Relaxed surfaces of C18Li7Ga3 (P3m1)

Miller indices refer to the conventional cell with roughly a = 4.3 Å, c = 35.2 Å. A slab's termination, or an adsorbate's site, needn't be the most stable one. Unless it was free, the lattice is the bulk crystal's, which may come from another functional.

A (10-10) slab (108 C, 18 Ga and 42 Li atoms), relaxed in r2SCAN+rVV10 with the first 56 atoms held:
168
Lattice="4.3026 0 0 0 35.2215 0 0 0 23.9967" pbc="T T F"
C 1.434 0.014 10.757
C 2.869 0.014 10.757
Li 0 3.421 10.756
Li 0 5.962 10.756
Ga 0 8.604 10.756
Li 0 11.318 10.756
Li 0 13.853 10.756
C 1.434 17.129 10.756
C 2.869 17.129 10.756
C 1.434 20.756 10.757
C 2.869 20.756 10.757
C 1.434 24.38 10.757
C 2.869 24.38 10.757
C 1.434 27.987 10.757
C 2.869 27.987 10.757
C 1.434 31.613 10.757
C 2.869 31.613 10.757
C 0.718 0.014 11.998
C 3.585 0.014 11.998
Ga 2.151 3.966 11.998
Li 2.151 6.701 11.998
Li 2.151 9.393 11.998
Ga 2.151 12.308 11.998
Li 2.151 15.115 11.998
C 0.717 17.129 11.998
C 3.586 17.129 11.998
C 0.718 20.756 11.997
C 3.585 20.756 11.997
C 0.718 24.38 11.997
C 3.585 24.38 11.997
C 0.718 27.987 11.997
C 3.585 27.987 11.997
C 0.718 31.613 11.997
C 3.585 31.613 11.997
C 1.435 0.014 13.24
C 2.868 0.014 13.24
Li 0 2.103 13.24
Ga 0 4.931 13.24
Ga 0 7.667 13.24
Li 0 10.4 13.24
Ga 0 13.169 13.24
C 1.434 17.129 13.241
C 2.868 17.129 13.241
Li 0 18.946 13.24
C 1.436 20.756 13.24
C 2.867 20.756 13.24
Li 0 22.569 13.24
C 1.436 24.38 13.24
C 2.867 24.38 13.24
Li 0 26.183 13.24
C 1.436 27.987 13.24
C 2.867 27.987 13.24
Li 0 29.799 13.24
C 1.436 31.613 13.24
C 2.867 31.613 13.24
Li 0 33.425 13.24
Li 2.151 0.722 5.583
Li 2.151 16.936 5.674
Li 2.151 22.805 6.468
Li 2.151 26.364 6.485
Li 2.151 29.959 6.474
Li 2.151 19.287 6.699
Li 0 10.335 6.809
Li 2.151 12.217 6.885
Li 2.151 33.42 6.903
Li 2.151 5.956 7.036
C 0.708 17.443 7.032
C 3.595 17.443 7.032
C 0.706 0.517 7.066
C 3.597 0.517 7.066
Ga 2.151 8.865 7.139
C 0.665 21.051 7.108
C 3.638 21.051 7.108
C 0.665 24.587 7.098
C 3.638 24.587 7.098
C 0.665 28.175 7.098
C 3.638 28.175 7.098
C 0.667 31.746 7.093
C 3.635 31.746 7.093
Li 2.151 2.257 7.632
Li 0 7.581 8.006
Li 0 15.441 7.965
Ga 0 4.795 8.211
C 1.415 0.217 8.293
C 2.887 0.217 8.293
Ga 0 12.633 8.287
C 1.414 17.307 8.282
C 2.888 17.307 8.282
C 1.433 20.926 8.306
C 2.87 20.926 8.306
C 1.434 24.498 8.302
C 2.869 24.498 8.302
C 1.434 28.091 8.3
C 2.869 28.091 8.3
C 1.431 31.671 8.302
C 2.871 31.671 8.302
Li 2.151 10.448 9.266
C 0.716 0.08 9.53
C 3.586 0.08 9.53
Ga 2.151 7.657 9.49
Ga 2.151 13.14 9.493
C 0.717 17.207 9.519
C 3.585 17.207 9.519
C 0.715 20.819 9.535
C 3.588 20.819 9.535
C 0.715 24.425 9.532
C 3.587 24.425 9.532
C 0.715 28.027 9.532
C 3.587 28.027 9.532
C 0.715 31.635 9.536
C 3.588 31.635 9.536
Ga 2.151 4.694 9.558
Li 2.151 6.135 14.333
Ga 2.151 8.782 14.51
C 0.716 17.117 14.485
C 3.587 17.117 14.485
C 0.718 20.751 14.492
C 3.585 20.751 14.492
C 0.717 24.358 14.492
C 3.585 24.358 14.492
C 0.718 27.948 14.491
C 3.585 27.948 14.491
C 0.717 31.541 14.488
C 3.586 31.541 14.488
C 0.72 35.157 14.491
C 3.582 35.157 14.491
Li 2.151 11.631 14.618
Li 2.151 14.558 14.937
Li 2.151 3.548 14.959
C 1.439 17.155 15.721
C 2.864 17.155 15.721
C 1.434 20.745 15.735
C 2.868 20.745 15.735
C 1.435 24.312 15.733
C 2.868 24.312 15.733
C 1.435 27.858 15.73
C 2.868 27.858 15.73
C 1.436 31.384 15.72
C 2.867 31.384 15.72
C 1.422 34.95 15.716
C 2.881 34.95 15.716
Ga 0 12.993 15.781
Ga 0 4.743 15.888
Li 0 7.42 15.9
Li 0 10.26 16.408
Ga 2.151 5.883 16.837
C 0.665 17.323 16.918
C 3.638 17.323 16.918
C 0.67 20.729 16.936
C 3.632 20.729 16.936
C 0.67 24.251 16.934
C 3.633 24.251 16.934
C 0.67 27.738 16.927
C 3.633 27.738 16.927
C 0.669 31.171 16.905
C 3.634 31.171 16.905
C 0.694 34.673 16.921
C 3.609 34.673 16.921
Ga 2.151 8.445 17.116
Ga 2.151 12.857 17.123
Li 2.151 32.919 17.439
Li 0 15.213 17.589
Li 2.151 22.501 17.61
Li 2.151 26.007 17.622
Li 2.151 29.481 17.619
Li 2.151 19.02 17.663
Li 2.151 0.229 18.134
Li 2.151 10.671 18.587

A (01-11) slab (108 C, 18 Ga and 42 Li atoms), relaxed in r2SCAN+rVV10 with the first 63 atoms held:
168
Lattice="4.3026 0 0 -2.1513 35.4181 0 0 0 25.1814" pbc="T T F"
C -0.717 17.688 10.528
C 0.717 17.688 10.528
C -1.436 28.616 10.621
C 1.436 28.616 10.621
Li 0 3.925 10.736
Li 2.151 15.684 10.74
Li 0 26.822 10.811
Ga 2.151 12.893 11.036
C -1.436 25.028 11.001
C 1.436 25.028 11.001
C 1.434 0.536 11.095
C 2.869 0.536 11.095
Li 0 23.227 11.191
Li 2.151 9.994 11.342
C 1.436 21.425 11.382
C 2.867 21.425 11.382
C -0.718 32.352 11.476
C 0.718 32.352 11.476
Li 2.151 7.317 11.626
Li 0 19.625 11.572
C 1.434 17.818 11.764
C 2.868 17.818 11.764
Ga 2.151 4.598 11.913
C -0.718 28.747 11.858
C 0.718 28.747 11.858
Ga 0 13.88 12.18
C -0.718 25.159 12.237
C 0.718 25.159 12.237
C 0.718 0.667 12.329
C 3.585 0.667 12.329
Li 0 11.126 12.472
C -0.718 21.555 12.619
C 0.718 21.555 12.619
C -1.434 32.483 12.709
C 1.434 32.483 12.709
Ga 0 8.409 12.759
Ga 0 5.687 13.047
C -0.717 17.949 12.999
C 0.717 17.949 12.999
C -1.434 28.877 13.091
C 1.434 28.877 13.091
Li 0 2.875 13.345
Li 2.151 14.691 13.344
C -1.434 25.29 13.47
C 1.434 25.29 13.47
C 1.435 0.798 13.564
C 2.868 0.798 13.564
Li 2.151 12.17 13.61
Li 2.151 34.415 13.755
Ga 2.151 9.471 13.896
C 1.433 21.686 13.851
C 2.869 21.686 13.851
C -0.716 32.613 13.945
C 0.716 32.613 13.945
Li 2.151 30.81 14.136
Li 2.151 6.844 14.174
C 1.434 18.08 14.234
C 2.868 18.08 14.234
C -0.716 29.008 14.327
C 0.716 29.008 14.327
Li 2.151 4.317 14.441
Li 0 16.076 14.446
Li 2.151 27.214 14.517
Li 2.151 1.368 6.01
Ga 0 2.927 6.222
Li 0 32.314 6.676
Li 2.151 22.787 6.811
Li 2.151 26.351 6.977
Li 2.151 19.361 7.153
C -0.668 24.573 7.337
C 0.668 24.573 7.337
Li 0 29.789 7.472
C 0.697 1.437 7.563
C 3.606 1.437 7.563
Li 0 8.847 7.583
Li 0 15.709 7.557
Ga 0 12.848 7.711
C -0.67 21.131 7.698
C 0.67 21.131 7.698
Li 0 5.472 7.756
C -1.466 31.563 7.866
C 1.466 31.563 7.866
Li 2.151 3.042 8.144
C -0.667 17.811 8.085
C 0.667 17.811 8.085
C -1.487 28.202 8.202
C 1.487 28.202 8.202
Li 2.151 10.827 8.549
Ga 2.151 13.688 8.46
C -1.436 24.713 8.534
C 1.436 24.713 8.534
C 1.429 0.949 8.673
C 2.873 0.949 8.673
C 1.434 21.208 8.897
C 2.869 21.208 8.897
Ga 2.151 8.01 9.023
C -0.726 31.884 9.058
C 0.726 31.884 9.058
C 1.438 17.662 9.285
C 2.864 17.662 9.285
Ga 2.151 5.353 9.435
C -0.716 28.409 9.398
C 0.716 28.409 9.398
C -0.716 24.872 9.763
C 0.716 24.872 9.763
C 0.713 0.643 9.877
C 3.59 0.643 9.877
Li 0 11.84 10.038
C -0.718 21.303 10.137
C 0.718 21.303 10.137
Ga 0 9.102 10.208
C -1.436 32.151 10.263
C 1.436 32.151 10.263
Li 0 6.565 10.368
Ga 0 13.471 14.739
C -0.719 25.311 14.708
C 0.719 25.311 14.708
C 0.718 1.003 14.791
C 3.585 1.003 14.791
Li 0 10.698 14.951
C -0.716 21.719 15.077
C 0.716 21.719 15.077
C -1.434 32.837 15.178
C 1.434 32.837 15.178
Li 0 7.874 15.356
C -0.72 18.147 15.471
C 0.72 18.147 15.471
C -1.43 29.255 15.559
C 1.43 29.255 15.559
Ga 0 5.176 15.688
C -1.435 25.193 15.941
C 1.435 25.193 15.941
C 1.431 1.201 16.019
C 2.872 1.201 16.019
Ga 2.151 14.134 16.062
C 1.433 21.699 16.31
C 2.869 21.699 16.31
C -0.717 33.15 16.378
C 0.717 33.15 16.378
Li 2.151 11.345 16.534
Ga 2.151 5.91 16.724
C 1.418 18.162 16.716
C 2.885 18.162 16.716
C -0.714 29.667 16.727
C 0.714 29.667 16.727
Ga 2.151 8.6 16.792
C -0.657 24.899 17.095
C 0.657 24.899 17.095
C 0.677 1.391 17.217
C 3.626 1.391 17.217
Li 0 16.1 17.258
Ga 0 9.834 17.383
Li 0 12.901 17.398
C -0.665 21.646 17.515
C 0.665 21.646 17.515
C -1.481 33.484 17.534
C 1.481 33.484 17.534
Li 2.151 2.91 17.699
C -1.492 30.238 17.765
C 1.492 30.238 17.765
Li 0 6.986 17.951
C -0.706 18.169 17.968
C 0.706 18.169 17.968
Li 2.151 23.371 18.09
Li 0 35.223 18.105
Li 2.151 20.04 18.182
Li 0 31.92 18.462
Li 2.151 17.649 19.325

A (10-10) slab (108 C, 18 Ga and 42 Li atoms), relaxed in r2SCAN+rVV10 with the first 56 atoms held:
168
Lattice="4.3026 0 0 0 35.2215 0 0 0 26.4818" pbc="T T F"
C 1.434 0.014 11.999
C 2.869 0.014 11.999
Li 0 3.421 11.998
Li 0 5.962 11.998
Ga 0 8.604 11.998
Li 0 11.318 11.998
Li 0 13.853 11.998
C 1.434 17.129 11.998
C 2.869 17.129 11.998
C 1.434 20.756 11.999
C 2.869 20.756 11.999
C 1.434 24.38 11.999
C 2.869 24.38 11.999
C 1.434 27.987 11.999
C 2.869 27.987 11.999
C 1.434 31.613 11.999
C 2.869 31.613 11.999
C 0.718 0.014 13.24
C 3.585 0.014 13.24
Ga 2.151 3.966 13.24
Li 2.151 6.701 13.24
Li 2.151 9.393 13.24
Ga 2.151 12.308 13.24
Li 2.151 15.115 13.24
C 0.717 17.129 13.24
C 3.586 17.129 13.24
C 0.718 20.756 13.239
C 3.585 20.756 13.239
C 0.718 24.38 13.239
C 3.585 24.38 13.239
C 0.718 27.987 13.239
C 3.585 27.987 13.239
C 0.718 31.613 13.239
C 3.585 31.613 13.239
C 1.435 0.014 14.482
C 2.868 0.014 14.482
Li 0 2.103 14.482
Ga 0 4.931 14.482
Ga 0 7.667 14.482
Li 0 10.4 14.482
Ga 0 13.169 14.482
C 1.434 17.129 14.483
C 2.868 17.129 14.483
Li 0 18.946 14.482
C 1.436 20.756 14.482
C 2.867 20.756 14.482
Li 0 22.569 14.482
C 1.436 24.38 14.482
C 2.867 24.38 14.482
Li 0 26.183 14.482
C 1.436 27.987 14.482
C 2.867 27.987 14.482
Li 0 29.799 14.482
C 1.436 31.613 14.482
C 2.867 31.613 14.482
Li 0 33.425 14.482
Li 2.151 16.491 6.774
Ga 0 4.794 6.961
Ga 0 15.135 6.967
Ga 0 7.359 7.213
Li 0 10.378 7.196
Li 2.151 13.503 7.941
Ga 2.151 8.501 8.003
Li 2.151 1.928 8.169
Li 2.151 5.771 8.245
C 0.71 16.815 8.283
C 3.592 16.815 8.283
Li 2.151 18.827 8.426
Li 2.151 22.479 8.601
Li 2.151 26.188 8.577
Li 2.151 29.891 8.597
Li 2.151 33.637 8.638
Ga 0 4.027 9.412
Ga 0 12.516 9.384
Li 0 9.235 9.524
Li 2.151 10.79 9.511
C 1.429 16.959 9.528
C 2.873 16.959 9.528
C 1.477 0.337 9.566
C 2.825 0.337 9.566
Li 0 15.166 9.627
C 1.489 20.601 9.58
C 2.814 20.601 9.58
C 1.489 24.338 9.581
C 2.813 24.338 9.581
C 1.489 28.04 9.581
C 2.814 28.04 9.581
C 1.489 31.77 9.585
C 2.813 31.77 9.585
Li 0 6.624 9.677
Ga 2.151 4.812 10.739
Ga 2.151 7.911 10.675
C 0.71 0.142 10.771
C 3.592 0.142 10.771
Li 2.151 2.043 10.837
Ga 2.151 13.041 10.761
C 0.717 17.082 10.765
C 3.586 17.082 10.765
C 0.708 20.69 10.78
C 3.594 20.69 10.78
C 0.709 24.362 10.78
C 3.594 24.362 10.78
C 0.709 28.006 10.78
C 3.594 28.006 10.78
C 0.708 31.671 10.78
C 3.594 31.671 10.78
C 0.713 0.009 15.722
C 3.589 0.009 15.722
Li 2.151 3.355 15.745
C 0.714 17.06 15.715
C 3.588 17.06 15.715
C 0.715 20.672 15.727
C 3.588 20.672 15.727
C 0.715 24.318 15.73
C 3.587 24.318 15.73
C 0.716 27.951 15.73
C 3.587 27.951 15.73
C 0.716 31.598 15.73
C 3.586 31.598 15.73
Ga 2.151 8.612 15.846
Li 2.151 5.927 15.873
Li 2.151 11.806 15.857
C 1.423 16.878 16.943
C 2.88 16.878 16.943
Ga 0 4.116 16.997
Ga 0 13.102 16.992
C 1.437 20.48 16.951
C 2.866 20.48 16.951
C 1.436 24.182 16.962
C 2.867 24.182 16.962
C 1.436 27.865 16.967
C 2.867 27.865 16.967
C 1.436 31.554 16.969
C 2.867 31.554 16.969
C 1.436 35.206 16.96
C 2.866 35.206 16.96
Li 0 7.007 17.194
Li 0 10.028 17.184
Li 2.151 14.895 17.751
C 0.7 16.446 18.091
C 3.602 16.446 18.091
C 0.707 20.226 18.144
C 3.595 20.226 18.144
C 0.709 24 18.169
C 3.593 24 18.169
C 0.71 27.742 18.18
C 3.593 27.742 18.18
C 0.709 31.479 18.187
C 3.594 31.479 18.187
C 0.71 35.165 18.188
C 3.593 35.165 18.188
Li 2.151 1.934 18.414
Li 2.151 17.595 19.201
Li 0 15.047 19.308
C 1.495 19.961 19.311
C 2.807 19.961 19.311
C 1.489 23.782 19.35
C 2.814 23.782 19.35
C 1.489 27.584 19.37
C 2.814 27.584 19.37
C 1.49 31.373 19.381
C 2.813 31.373 19.381
C 1.492 35.02 19.372
C 2.81 35.02 19.372
Li 2.151 21.905 20.282
Li 2.151 25.714 20.304
Li 2.151 29.505 20.325
Li 2.151 33.244 20.424

A (10-10) slab (180 C, 30 Ga and 70 Li atoms), relaxed in r2SCAN+rVV10 with the first 56 atoms held:
280
Lattice="4.3026 0 0 0 35.2215 0 0 0 33.9342" pbc="T T F"
C 0.717 0.014 15.725
C 3.585 0.014 15.725
Li 2.151 3.421 15.724
Li 2.151 5.962 15.724
Ga 2.151 8.604 15.724
Li 2.151 11.318 15.724
Li 2.151 13.853 15.724
C 0.717 17.129 15.724
C 3.585 17.129 15.724
C 0.718 20.756 15.726
C 3.585 20.756 15.726
C 0.718 24.38 15.726
C 3.585 24.38 15.726
C 0.718 27.987 15.726
C 3.585 27.987 15.726
C 0.718 31.613 15.726
C 3.585 31.613 15.726
C 1.434 0.014 16.966
C 2.869 0.014 16.966
Ga 0 3.966 16.966
Li 0 6.701 16.966
Li 0 9.393 16.966
Ga 0 12.308 16.966
Li 0 15.115 16.966
C 1.434 17.129 16.966
C 2.868 17.129 16.966
C 1.433 20.756 16.965
C 2.869 20.756 16.965
C 1.434 24.38 16.965
C 2.869 24.38 16.965
C 1.434 27.987 16.965
C 2.869 27.987 16.965
C 1.434 31.613 16.965
C 2.869 31.613 16.965
C 0.716 0.014 18.208
C 3.586 0.014 18.208
Li 2.151 2.103 18.209
Ga 2.151 4.931 18.209
Ga 2.151 7.667 18.209
Li 2.151 10.4 18.209
Ga 2.151 13.169 18.209
C 0.717 17.129 18.209
C 3.586 17.129 18.209
Li 2.151 18.946 18.209
C 0.716 20.756 18.208
C 3.587 20.756 18.208
Li 2.151 22.569 18.209
C 0.716 24.38 18.209
C 3.587 24.38 18.209
Li 2.151 26.183 18.209
C 0.716 27.987 18.209
C 3.587 27.987 18.209
Li 2.151 29.799 18.209
C 0.716 31.613 18.209
C 3.587 31.613 18.209
Li 2.151 33.425 18.209
Li 2.151 16.459 6.77
Ga 0 15.118 6.935
Ga 0 4.49 7.016
Li 0 9.85 6.979
Ga 0 7.009 7.263
Li 2.151 13.546 7.844
Ga 2.151 8.254 8.005
Li 2.151 1.958 8.07
Li 2.151 5.514 8.328
C 0.711 16.742 8.294
C 3.592 16.742 8.294
Li 2.151 18.728 8.427
Li 2.151 22.411 8.642
Li 2.151 26.193 8.62
Li 2.151 29.964 8.626
Li 2.151 33.734 8.619
Li 2.151 10.787 9.002
Ga 0 12.46 9.237
Ga 0 3.964 9.515
Li 0 9.139 9.535
C 1.428 16.871 9.54
C 2.874 16.871 9.54
C 1.477 0.412 9.552
C 2.825 0.412 9.552
Li 0 15.094 9.619
C 1.49 20.503 9.575
C 2.813 20.503 9.575
C 1.49 24.304 9.575
C 2.813 24.304 9.575
C 1.49 28.083 9.575
C 2.813 28.083 9.575
C 1.49 31.865 9.58
C 2.812 31.865 9.58
Li 0 6.511 9.79
Li 2.151 2.131 10.733
Ga 2.151 7.78 10.653
Ga 2.151 12.847 10.658
C 0.712 0.266 10.766
C 3.59 0.266 10.766
C 0.718 17.006 10.775
C 3.585 17.006 10.775
C 0.709 20.572 10.774
C 3.593 20.572 10.774
C 0.71 24.327 10.773
C 3.593 24.327 10.773
C 0.71 28.053 10.774
C 3.593 28.053 10.774
C 0.709 31.784 10.776
C 3.594 31.784 10.776
Ga 2.151 4.813 10.857
Li 0 11.101 11.602
C 1.434 0.139 11.993
C 2.868 0.139 11.993
Ga 0 8.411 12.037
Li 0 13.642 11.962
C 1.434 17.071 12.01
C 2.869 17.071 12.01
C 1.436 20.644 11.991
C 2.867 20.644 11.991
C 1.435 24.348 11.992
C 2.868 24.348 11.992
C 1.435 28.026 11.992
C 2.868 28.026 11.992
C 1.435 31.712 11.993
C 2.867 31.712 11.993
Li 0 3.217 12.059
Li 0 5.775 12.197
Li 2.151 9.598 12.885
C 0.717 0.072 13.237
C 3.585 0.072 13.237
Li 2.151 6.817 13.208
Ga 2.151 12.353 13.188
Li 2.151 15.122 13.249
C 0.717 17.098 13.242
C 3.586 17.098 13.242
C 0.717 20.704 13.232
C 3.585 20.704 13.232
C 0.718 24.365 13.234
C 3.585 24.365 13.234
C 0.718 28.005 13.234
C 3.585 28.005 13.234
C 0.717 31.655 13.234
C 3.585 31.655 13.234
Ga 2.151 4.048 13.294
Li 0 10.394 14.354
Li 0 22.55 14.407
Li 0 26.184 14.413
Li 0 29.816 14.415
Li 0 33.446 14.428
C 1.438 0.035 14.478
C 2.865 0.035 14.478
Ga 0 7.657 14.504
Ga 0 13.158 14.491
C 1.436 17.114 14.488
C 2.867 17.114 14.488
Li 0 18.931 14.456
C 1.438 20.738 14.479
C 2.865 20.738 14.479
C 1.438 24.374 14.48
C 2.865 24.374 14.48
C 1.438 27.994 14.481
C 2.864 27.994 14.481
C 1.438 31.625 14.48
C 2.865 31.625 14.48
Ga 0 4.852 14.57
Li 0 2.054 14.653
C 1.435 0.013 19.446
C 2.868 0.013 19.446
C 1.439 17.099 19.442
C 2.864 17.099 19.442
Li 0 3.44 19.451
Ga 0 8.621 19.495
Li 0 11.498 19.487
C 1.433 20.742 19.453
C 2.87 20.742 19.453
C 1.433 24.366 19.454
C 2.87 24.366 19.454
C 1.433 27.982 19.454
C 2.87 27.982 19.454
C 1.433 31.606 19.454
C 2.87 31.606 19.454
Li 0 5.963 19.567
Li 0 14.326 19.804
C 0.714 0.011 20.682
C 3.589 0.011 20.682
Ga 2.151 4.098 20.704
Ga 2.151 12.547 20.72
C 0.714 17.043 20.676
C 3.588 17.043 20.676
C 0.715 20.707 20.69
C 3.588 20.707 20.69
C 0.714 24.337 20.694
C 3.588 24.337 20.694
C 0.714 27.967 20.694
C 3.588 27.967 20.694
C 0.715 31.598 20.695
C 3.588 31.598 20.695
Li 2.151 6.847 20.817
Li 2.151 9.523 20.772
C 1.439 0.013 21.924
C 2.864 0.013 21.924
Li 0 1.985 21.872
C 1.436 17.002 21.911
C 2.867 17.002 21.911
Li 0 18.82 21.949
C 1.439 20.658 21.934
C 2.864 20.658 21.934
C 1.438 24.305 21.938
C 2.865 24.305 21.938
C 1.438 27.948 21.938
C 2.864 27.948 21.938
C 1.438 31.592 21.939
C 2.865 31.592 21.939
Li 0 10.433 22.009
Li 0 22.462 22.009
Li 0 26.115 22.009
Li 0 29.765 22.011
Li 0 33.405 21.993
Ga 0 4.686 22.066
Ga 0 7.851 22.104
Ga 0 13.003 22.13
Li 2.151 14.624 22.627
C 0.716 0.014 23.162
C 3.587 0.014 23.162
Li 2.151 3.272 23.195
C 0.715 16.945 23.152
C 3.587 16.945 23.152
C 0.718 20.568 23.175
C 3.585 20.568 23.175
C 0.717 24.247 23.184
C 3.585 24.247 23.184
C 0.718 27.913 23.185
C 3.585 27.913 23.185
C 0.718 31.578 23.187
C 3.585 31.578 23.187
Li 2.151 5.882 23.329
Ga 2.151 8.626 23.364
Li 2.151 11.729 23.419
C 1.422 16.804 24.388
C 2.881 16.804 24.388
C 1.436 20.407 24.406
C 2.867 20.407 24.406
C 1.435 24.134 24.421
C 2.868 24.134 24.421
C 1.435 27.841 24.425
C 2.868 27.841 24.425
C 1.435 31.544 24.429
C 2.867 31.544 24.429
C 1.436 35.218 24.404
C 2.866 35.218 24.404
Ga 0 4.04 24.581
Ga 0 13.131 24.634
Li 0 6.944 24.713
Li 0 9.994 24.67
Li 2.151 14.907 25.511
C 0.7 16.463 25.57
C 3.603 16.463 25.57
C 0.709 20.205 25.609
C 3.594 20.205 25.609
C 0.71 23.988 25.632
C 3.592 23.988 25.632
C 0.71 27.745 25.64
C 3.593 27.745 25.64
C 0.709 31.493 25.647
C 3.593 31.493 25.647
C 0.711 35.191 25.63
C 3.592 35.191 25.63
Li 2.151 2.018 25.945
Li 2.151 17.691 26.614
C 1.495 19.996 26.785
C 2.808 19.996 26.785
C 1.489 23.823 26.821
C 2.813 23.823 26.821
C 1.49 27.629 26.834
C 2.813 27.629 26.834
C 1.49 31.424 26.844
C 2.812 31.424 26.844
C 1.493 35.094 26.819
C 2.809 35.094 26.819
Li 0 15.272 26.964
Li 2.151 21.929 27.742
Li 2.151 25.745 27.764
Li 2.151 29.542 27.78
Li 2.151 33.295 27.871
